Relaxed crystal structures

ZnSi2Bi2 (R-3m), relaxed in r2SCAN+rVV10:
{"group": "R-3m", "cell": {"a": 3.957, "c": 27.948}, "sites": [["Zn", "3a", 0, 0, 0], ["Si", "6c", 0, 0, 0.1795], ["Bi", "6c", 0, 0, 0.2767]]}

ZnSi2Bi2 (I41/amd), relaxed in r2SCAN+rVV10:
{"group": "I4_1/amd", "origin": 1, "cell": {"a": 4.25, "c": 30.643}, "sites": [["Zn", "4a", 0, 0, 0], ["Bi", "8e", 0, 0, 0.1984], ["Si", "8e", 0, 0, 0.3946]]}

ZnSiBi2 (I-42d), no spin, relaxed in r2SCAN+rVV10:
{"group": "I-42d", "cell": {"a": 6.255, "c": 12.317}, "sites": [["Zn", "4a", 0, 0, 0], ["Si", "4b", 0, 0, 0.5], ["Bi", "8d", 0.251, 0.25, 0.125]]}

ZnSi2Bi2 (P3), relaxed in r2SCAN+rVV10:
{"group": "P3", "cell": {"a": 7.673, "c": 40.39}, "sites": [["Si", "1a", 0, 0, 0], ["Si", "3d", 0.4994, 0.0015, 0.0013], ["Si", "1b", "1/3", "2/3", 0.0216], ["Si", "3d", 0.8325, 0.1655, 0.0212], ["Si", "1b", "1/3", "2/3", 0.0802], ["Si", "3d", 0.8339, 0.1665, 0.0795], ["Si", "1c", "2/3", "1/3", 0.0986], ["Si", "3d", 0.1655, 0.8334, 0.0993], ["Si", "1c", "2/3", "1/3", 0.1569], ["Si", "3d", 0.1635, 0.8319, 0.1576], ["Si", "1a", 0, 0, 0.1782], ["Si", "3d", 0.4971, 0.0004, 0.1764], ["Si", "1a", 0, 0, 0.2373], ["Si", "3d", 0.4953, 0.0008, 0.2346], ["Si", "1b", "1/3", "2/3", 0.2536], ["Si", "3d", 0.8245, 0.1619, 0.2551], ["Bi", "1b", "1/3", "2/3", 0.32], ["Bi", "3d", 0.7434, 0.1295, 0.3208], ["Bi", "3d", 0.3314, -0.0041, 0.3968], ["Bi", "3d", 0.6695, 0.0037, 0.4381], ["Bi", "1a", 0, 0, 0.5001], ["Bi", "1b", "1/3", "2/3", 0.5001], ["Bi", "1c", "2/3", "1/3", 0.5005], ["Bi", "3d", 0.3328, -0.0012, 0.5412], ["Bi", "3d", 0.6661, -0.0007, 0.603], ["Bi", "1a", 0, 0, 0.644], ["Bi", "1b", "1/3", "2/3", 0.6439], ["Bi", "1c", "2/3", "1/3", 0.6441], ["Bi", "3d", 0.3352, 0.0065, 0.7057], ["Bi", "3d", 0.663, -0.0046, 0.747], ["Bi", "1b", "1/3", "2/3", 0.8453], ["Bi", "3d", 0.8437, 0.2453, 0.8213], ["Zn", "1a", 0, 0, 0.884], ["Zn", "3d", 0.3278, -0.0175, 0.8855], ["Zn", "3d", 0.6662, 1.0069, 0.8814], ["Zn", "3d", 0.1136, 0.2243, 0.9408], ["Zn", "3d", 0.4499, 0.2255, 0.9389], ["Zn", "3d", 0.1107, 0.5559, 0.9426]]}

ZnSi2Bi2 (P1), relaxed in r2SCAN+rVV10:
{"group": "P1", "cell": {"a": 5.357, "b": 3.981, "c": 92.472, "alpha": 90.25, "beta": 89.38, "gamma": 90.22}, "sites": [["Si", "1a", 0, 0, 0], ["Si", "1a", 0.2499, 0.5058, 0.0002], ["Si", "1a", 0.5065, 0.5052, 0.0205], ["Si", "1a", 0.7468, 0.0068, 0.0209], ["Si", "1a", 0.0018, 0.0071, 0.0414], ["Si", "1a", 0.2462, 0.5076, 0.0413], ["Si", "1a", 0.4975, 0.5092, 0.062], ["Si", "1a", 0.7426, 0.0099, 0.0621], ["Si", "1a", -0.0063, 0.0113, 0.0828], ["Si", "1a", 0.2389, 0.5119, 0.0828], ["Si", "1a", 0.4898, 0.5133, 0.1036], ["Si", "1a", 0.7351, 0.0139, 0.1036], ["Si", "1a", -0.014, 0.0154, 0.1243], ["Si", "1a", 0.2313, 0.516, 0.1243], ["Si", "1a", 0.4821, 0.5176, 0.1451], ["Si", "1a", 0.7274, 0.0182, 0.1451], ["Si", "1a", -0.0217, 0.0198, 0.1658], ["Si", "1a", 0.2236, 0.5204, 0.1658], ["Si", "1a", 0.4744, 0.5218, 0.1866], ["Si", "1a", 0.7197, 0.0224, 0.1866], ["Si", "1a", -0.0295, 0.0236, 0.2073], ["Si", "1a", 0.2158, 0.5242, 0.2073], ["Si", "1a", 0.4666, 0.5254, 0.2281], ["Si", "1a", 0.7119, 0.0259, 0.2281], ["Si", "1a", -0.0373, 0.0271, 0.2488], ["Si", "1a", 0.208, 0.5276, 0.2489], ["Si", "1a", 0.4594, 0.5289, 0.2696], ["Si", "1a", 0.7037, 0.0295, 0.2695], ["Si", "1a", -0.0427, 0.031, 0.2901], ["Si", "1a", 0.1984, 0.5316, 0.2903], ["Si", "1a", 0.4536, 0.5332, 0.3107], ["Si", "1a", 0.6952, 0.034, 0.3104], ["Bi", "1a", 0.8635, 0.0357, 0.3378], ["Bi", "1a", 0.2808, 0.5374, 0.3383], ["Bi", "1a", 0.2407, 0.0434, 0.3772], ["Bi", "1a", 0.819, 0.5409, 0.3732], ["Bi", "1a", 0.3129, 0.0459, 0.4099], ["Bi", "1a", 0.7416, 0.5475, 0.4058], ["Bi", "1a", 0.7938, 0.0552, 0.4413], ["Bi", "1a", 0.3671, 0.5535, 0.4456], ["Bi", "1a", 0.8616, 0.0564, 0.4742], ["Bi", "1a", 0.2877, 0.5588, 0.4785], ["Bi", "1a", 0.2205, 0.0584, 0.5138], ["Bi", "1a", 0.794, 0.556, 0.5096], ["Bi", "1a", 0.2868, 0.0592, 0.5467], ["Bi", "1a", 0.7144, 0.5609, 0.5426], ["Bi", "1a", 0.7734, 0.0679, 0.578], ["Bi", "1a", 0.3458, 0.5662, 0.5821], ["Bi", "1a", 0.8408, 0.071, 0.6109], ["Bi", "1a", 0.2668, 0.5735, 0.615], ["Bi", "1a", 0.1979, 0.0801, 0.6505], ["Bi", "1a", 0.7716, 0.5775, 0.6463], ["Bi", "1a", 0.2645, 0.081, 0.6834], ["Bi", "1a", 0.6919, 0.5828, 0.6792], ["Bi", "1a", 0.7465, 0.0782, 0.7147], ["Bi", "1a", 0.3186, 0.5771, 0.7189], ["Bi", "1a", 0.8151, 0.0749, 0.7476], ["Bi", "1a", 0.2412, 0.5772, 0.7517], ["Bi", "1a", 0.1702, 0.0688, 0.7871], ["Bi", "1a", 0.7426, 0.5657, 0.7832], ["Bi", "1a", 0.2325, 0.0726, 0.8201], ["Bi", "1a", 0.6644, 0.5777, 0.8161], ["Bi", "1a", 0.7226, 0.1199, 0.8503], ["Bi", "1a", 0.2498, 0.6038, 0.8566], ["Zn", "1a", -0.0393, 0.1399, 0.8777], ["Zn", "1a", 0.4716, 0.1305, 0.8776], ["Zn", "1a", 0.2168, 0.6479, 0.8897], ["Zn", "1a", 0.7195, 0.6707, 0.8921], ["Zn", "1a", -0.0276, 0.2025, 0.9065], ["Zn", "1a", 0.4726, 0.1955, 0.9062], ["Zn", "1a", 0.2236, 0.7196, 0.9197], ["Zn", "1a", 0.7223, 0.7311, 0.9209], ["Zn", "1a", -0.0333, 0.258, 0.9353], ["Zn", "1a", 0.4683, 0.2595, 0.9357], ["Zn", "1a", 0.2186, 0.7772, 0.949], ["Zn", "1a", 0.7204, 0.7817, 0.9502], ["Zn", "1a", 0.0024, 0.3023, 0.9644], ["Zn", "1a", 0.5091, 0.3027, 0.9657], ["Zn", "1a", 0.2746, 0.8022, 0.9768], ["Zn", "1a", 0.7536, 0.8397, 0.9792]]}

ZnSi2Bi2 (P1), relaxed in r2SCAN+rVV10:
{"group": "P1", "cell": {"a": 6.641, "b": 6.47, "c": 46.838, "alpha": 89.08, "beta": 89.52, "gamma": 90.35}, "sites": [["Si", "1a", 0, 0, 0], ["Si", "1a", -0.0181, 0.3654, 0.0024], ["Si", "1a", 0.3094, 0.5004, 0.0032], ["Si", "1a", 0.3311, 0.8645, 0.0021], ["Si", "1a", 0.4996, -0.0031, 0.0415], ["Si", "1a", 0.4864, 0.3647, 0.0422], ["Si", "1a", 0.8169, 0.4937, 0.0426], ["Si", "1a", 0.8287, 0.8625, 0.0408], ["Si", "1a", -0.0076, -0.0113, 0.0816], ["Si", "1a", -0.0141, 0.3592, 0.0827], ["Si", "1a", 0.3181, 0.4886, 0.0827], ["Si", "1a", 0.3245, 0.8596, 0.0819], ["Si", "1a", 0.4886, -0.0164, 0.1227], ["Si", "1a", 0.4846, 0.3546, 0.1231], ["Si", "1a", 0.8174, 0.4835, 0.1233], ["Si", "1a", 0.8209, 0.8546, 0.1224], ["Si", "1a", -0.0144, -0.0214, 0.1632], ["Si", "1a", -0.0174, 0.3498, 0.1638], ["Si", "1a", 0.3155, 0.4786, 0.1638], ["Si", "1a", 0.318, 0.8499, 0.1634], ["Si", "1a", 0.4838, -0.0259, 0.2041], ["Si", "1a", 0.4803, 0.3449, 0.2044], ["Si", "1a", 0.8126, 0.4742, 0.2044], ["Si", "1a", 0.8155, 0.8451, 0.204], ["Si", "1a", -0.0157, -0.0287, 0.2443], ["Si", "1a", -0.0212, 0.3394, 0.2448], ["Si", "1a", 0.3074, 0.4707, 0.2446], ["Si", "1a", 0.3119, 0.839, 0.2446], ["Si", "1a", 0.4855, -0.0307, 0.2837], ["Si", "1a", 0.476, 0.3346, 0.2841], ["Si", "1a", 0.8023, 0.4689, 0.284], ["Si", "1a", 0.8093, 0.834, 0.2836], ["Bi", "1a", 0.9245, 0.9114, 0.3384], ["Bi", "1a", 0.8828, 0.3757, 0.3395], ["Bi", "1a", 0.3493, 0.4108, 0.3387], ["Bi", "1a", 0.3846, 0.8761, 0.3387], ["Bi", "1a", 0.9245, 0.8739, 0.4125], ["Bi", "1a", 0.4279, 0.3745, 0.4129], ["Bi", "1a", 0.97, 0.402, 0.4137], ["Bi", "1a", 0.4692, 0.9022, 0.4127], ["Bi", "1a", 0.966, 0.8936, 0.4799], ["Bi", "1a", 0.4659, 0.3946, 0.4801], ["Bi", "1a", 0.9257, 0.3689, 0.4803], ["Bi", "1a", 0.4257, 0.8694, 0.4794], ["Bi", "1a", 0.9233, 0.8629, 0.5494], ["Bi", "1a", 0.4243, 0.3638, 0.5503], ["Bi", "1a", 0.9667, 0.388, 0.5505], ["Bi", "1a", 0.4668, 0.8886, 0.5494], ["Bi", "1a", 0.9644, 0.8807, 0.6186], ["Bi", "1a", 0.4649, 0.3799, 0.6183], ["Bi", "1a", 0.9205, 0.356, 0.6182], ["Bi", "1a", 0.4215, 0.8544, 0.6171], ["Bi", "1a", 0.9218, 0.8541, 0.6876], ["Bi", "1a", 0.4228, 0.3551, 0.6892], ["Bi", "1a", 0.9627, 0.3776, 0.6886], ["Bi", "1a", 0.4629, 0.8784, 0.6869], ["Bi", "1a", 0.9634, 0.8689, 0.7567], ["Bi", "1a", 0.4596, 0.3653, 0.7561], ["Bi", "1a", 0.9158, 0.3458, 0.7553], ["Bi", "1a", 0.4201, 0.8401, 0.7536], ["Bi", "1a", 0.9291, 0.8938, 0.8267], ["Bi", "1a", 0.4106, 0.419, 0.8306], ["Bi", "1a", 0.9451, 0.4088, 0.8277], ["Bi", "1a", 0.4691, 0.9224, 0.8238], ["Zn", "1a", 0.108, 0.0141, 0.8997], ["Zn", "1a", 0.2118, 0.3937, 0.8873], ["Zn", "1a", 0.3714, 0.7556, 0.8785], ["Zn", "1a", 0.4685, 0.1396, 0.8799], ["Zn", "1a", 0.6007, 0.5354, 0.9112], ["Zn", "1a", 0.7146, 0.8993, 0.901], ["Zn", "1a", 0.8336, 0.2756, 0.8857], ["Zn", "1a", 0.9499, 0.6615, 0.8809], ["Zn", "1a", 0.907, 0.9015, 0.9515], ["Zn", "1a", 1.0328, 0.3179, 0.9365], ["Zn", "1a", 0.1935, 0.6809, 0.9274], ["Zn", "1a", 0.2747, 0.0424, 0.9531], ["Zn", "1a", 0.3938, 0.4128, 0.9555], ["Zn", "1a", 0.5437, 0.7987, 0.957], ["Zn", "1a", 0.6492, 0.18, 0.935], ["Zn", "1a", 0.7852, 0.5161, 0.9646]]}

ZnSi2Bi2 (P1), relaxed in r2SCAN+rVV10:
{"group": "P1", "cell": {"a": 5.277, "b": 4.084, "c": 93.915, "alpha": 89.7, "beta": 90.89, "gamma": 90.01}, "sites": [["Si", "1a", 0, 0, 0], ["Si", "1a", 0.2466, 0.5004, 0.0003], ["Si", "1a", 0.5129, 0.4972, 0.0206], ["Si", "1a", 0.7522, -0.0028, 0.0206], ["Si", "1a", 0.0176, -0.005, 0.041], ["Si", "1a", 0.2588, 0.4949, 0.041], ["Si", "1a", 0.5233, 0.4925, 0.0614], ["Si", "1a", 0.765, -0.0075, 0.0614], ["Si", "1a", 0.0288, -0.0099, 0.0818], ["Si", "1a", 0.2705, 0.4901, 0.0818], ["Si", "1a", 0.5345, 0.4876, 0.1023], ["Si", "1a", 0.7762, -0.0124, 0.1023], ["Si", "1a", 0.0401, -0.0148, 0.1227], ["Si", "1a", 0.2818, 0.4852, 0.1227], ["Si", "1a", 0.5457, 0.4827, 0.1431], ["Si", "1a", 0.7875, -0.0173, 0.1431], ["Si", "1a", 0.0514, -0.0197, 0.1635], ["Si", "1a", 0.2931, 0.4803, 0.1635], ["Si", "1a", 0.5571, 0.4778, 0.184], ["Si", "1a", 0.7988, -0.0222, 0.184], ["Si", "1a", 0.0628, -0.0246, 0.2044], ["Si", "1a", 0.3044, 0.4754, 0.2044], ["Si", "1a", 0.5684, 0.4729, 0.2248], ["Si", "1a", 0.81, -0.0271, 0.2248], ["Si", "1a", 0.0741, -0.0295, 0.2452], ["Si", "1a", 0.3157, 0.4705, 0.2452], ["Si", "1a", 0.5803, 0.468, 0.2656], ["Si", "1a", 0.8208, -0.0319, 0.2656], ["Si", "1a", 0.0881, -0.0344, 0.2859], ["Si", "1a", 0.3243, 0.4656, 0.2859], ["Si", "1a", 0.5935, 0.4632, 0.3059], ["Si", "1a", 0.8299, -0.0367, 0.3058], ["Bi", "1a", 1.0139, -0.0401, 0.3331], ["Bi", "1a", 0.4252, 0.4599, 0.3331], ["Bi", "1a", 0.9347, 0.9595, 0.3707], ["Bi", "1a", 0.5277, 0.4592, 0.3708], ["Bi", "1a", 1.033, 0.9556, 0.4039], ["Bi", "1a", 0.4488, 0.4557, 0.404], ["Bi", "1a", 0.9564, 0.9519, 0.4387], ["Bi", "1a", 0.5466, 0.4517, 0.4389], ["Bi", "1a", 1.0567, 0.9479, 0.4729], ["Bi", "1a", 0.4684, 0.448, 0.473], ["Bi", "1a", 0.9789, 0.9442, 0.5071], ["Bi", "1a", 0.567, 0.4439, 0.5074], ["Bi", "1a", 0.0786, 0.9403, 0.5413], ["Bi", "1a", 0.4898, 0.4405, 0.5415], ["Bi", "1a", 1.0004, 0.9368, 0.5756], ["Bi", "1a", 0.5889, 0.4366, 0.576], ["Bi", "1a", 0.1003, 0.933, 0.6098], ["Bi", "1a", 0.5123, 0.4332, 0.6102], ["Bi", "1a", 1.0224, 0.9299, 0.644], ["Bi", "1a", 0.6112, 0.4296, 0.6445], ["Bi", "1a", 0.123, 0.9265, 0.6783], ["Bi", "1a", 0.5349, 0.4267, 0.6789], ["Bi", "1a", 0.0441, 0.9236, 0.7123], ["Bi", "1a", 0.6322, 0.4233, 0.7133], ["Bi", "1a", 0.1443, 0.9208, 0.7464], ["Bi", "1a", 0.5558, 0.421, 0.7476], ["Bi", "1a", 0.0615, 0.9183, 0.7805], ["Bi", "1a", 0.6493, 0.4182, 0.7823], ["Bi", "1a", 0.1567, 0.9174, 0.8143], ["Bi", "1a", 0.5702, 0.417, 0.8166], ["Bi", "1a", 0.0664, 0.9127, 0.8485], ["Bi", "1a", 0.6431, 0.4101, 0.852], ["Zn", "1a", 0.7862, 0.9331, 0.8773], ["Zn", "1a", 0.283, 0.9343, 0.8772], ["Zn", "1a", 0.0396, 0.4431, 0.8872], ["Zn", "1a", 0.5376, 0.4365, 0.8861], ["Zn", "1a", 0.7951, 0.2128, 0.9089], ["Zn", "1a", 0.2963, 0.2082, 0.9086], ["Zn", "1a", 0.0509, 0.7201, 0.9173], ["Zn", "1a", 0.5448, 0.7186, 0.9169], ["Zn", "1a", 0.7966, 0.4846, 0.938], ["Zn", "1a", 0.3066, 0.4942, 0.94], ["Zn", "1a", 0.0535, 0.9961, 0.9484], ["Zn", "1a", 0.5636, 0.9947, 0.9501], ["Zn", "1a", 0.9587, 0.4981, 0.9646], ["Zn", "1a", 0.5419, 0.498, 0.9808], ["Zn", "1a", 0.2794, 1.0001, 0.973], ["Zn", "1a", 0.7881, 0.9982, 0.9768]]}

ZnSi2Bi2 (P-1), relaxed in r2SCAN+rVV10:
{"group": "P-1", "cell": {"a": 5.272, "b": 4.08, "c": 94.049, "alpha": 89.31, "beta": 89.65, "gamma": 89.95}, "sites": [["Si", "2i", 0.128, 0.9972, 0.0102], ["Si", "2i", 0.3698, 0.4971, 0.0102], ["Si", "2i", 0.6257, 0.4916, 0.0306], ["Si", "2i", 0.8676, 0.9915, 0.0306], ["Si", "2i", 0.1235, 0.9859, 0.051], ["Si", "2i", 0.3653, 0.4858, 0.051], ["Si", "2i", 0.6213, 0.4803, 0.0714], ["Si", "2i", 0.863, 0.9802, 0.0714], ["Si", "2i", 0.1191, 0.9746, 0.0918], ["Si", "2i", 0.3608, 0.4745, 0.0918], ["Si", "2i", 0.6174, 0.469, 0.1122], ["Si", "2i", 0.858, 0.9689, 0.1122], ["Si", "2i", 0.1174, 0.9634, 0.1324], ["Si", "2i", 0.3537, 0.4632, 0.1325], ["Si", "2i", 0.6149, 0.4578, 0.1524], ["Si", "2i", 0.8516, 0.9577, 0.1523], ["Bi", "2i", 0.0262, 0.9503, 0.1795], ["Bi", "2i", 0.4382, 0.4499, 0.1797], ["Bi", "2i", 0.9308, 0.9389, 0.2167], ["Bi", "2i", 0.5229, 0.4386, 0.2176], ["Bi", "2i", 0.0174, 0.9298, 0.2499], ["Bi", "2i", 0.4337, 0.429, 0.2508], ["Bi", "2i", 0.928, 0.9191, 0.2845], ["Bi", "2i", 0.5168, 0.4187, 0.2858], ["Bi", "2i", 0.0146, 0.9092, 0.3184], ["Bi", "2i", 0.4263, 0.4083, 0.3199], ["Bi", "2i", 0.9186, 0.8976, 0.3527], ["Bi", "2i", 0.5042, 0.3974, 0.3547], ["Bi", "2i", -0.0012, 0.8888, 0.3862], ["Bi", "2i", 0.4101, 0.3866, 0.3887], ["Bi", "2i", 0.8958, 0.8745, 0.4208], ["Bi", "2i", 0.4655, 0.3684, 0.4247], ["Zn", "2i", 0.6236, 0.9003, 0.4492], ["Zn", "2i", 0.12, 0.9017, 0.449], ["Zn", "2i", 0.8754, 0.4155, 0.4598], ["Zn", "2i", 0.371, 0.4029, 0.4581], ["Zn", "2i", 0.6231, 0.1146, 0.4793], ["Zn", "2i", 0.1265, 0.1184, 0.4801], ["Zn", "2i", 0.8736, 0.6282, 0.4894], ["Zn", "2i", 0.3763, 0.6298, 0.4893]]}

ZnSi2Bi2 (P21/c), relaxed in r2SCAN+rVV10:
{"group": "P2_1/c", "cell": {"a": 92.72, "b": 5.326, "c": 4.13, "beta": 90.26}, "sites": [["Zn", "4e", 0.0128, 0.1276, 0.4454], ["Zn", "4e", 0.0148, 0.6201, 0.4459], ["Zn", "4e", 0.04, 0.6198, -0.0354], ["Zn", "4e", 0.0437, 0.1235, -0.0348], ["Si", "4e", 0.1724, 0.6319, -0.0333], ["Si", "4e", 0.1925, 0.1324, 0.4689], ["Si", "4e", 0.213, 0.6305, -0.029], ["Si", "4e", 0.2336, 0.1299, 0.4731], ["Si", "4e", 0.2542, 0.63, -0.0248], ["Si", "4e", 0.2747, 0.1304, 0.4773], ["Si", "4e", 0.2952, 0.6326, -0.0206], ["Si", "4e", 0.3153, 0.1322, 0.4814], ["Bi", "4e", 0.0752, 0.544, 0.4602], ["Bi", "4e", 0.108, 0.0455, -0.0377], ["Bi", "4e", 0.1451, 0.0465, 0.464], ["Bi", "4e", 0.3426, 0.5472, -0.0158], ["Bi", "4e", 0.3794, 0.0491, 0.9879], ["Bi", "4e", 0.4124, 0.5444, 0.4912], ["Bi", "4e", 0.4482, 0.0488, 0.9948], ["Bi", "4e", 0.4825, 0.5465, 0.4982]]}
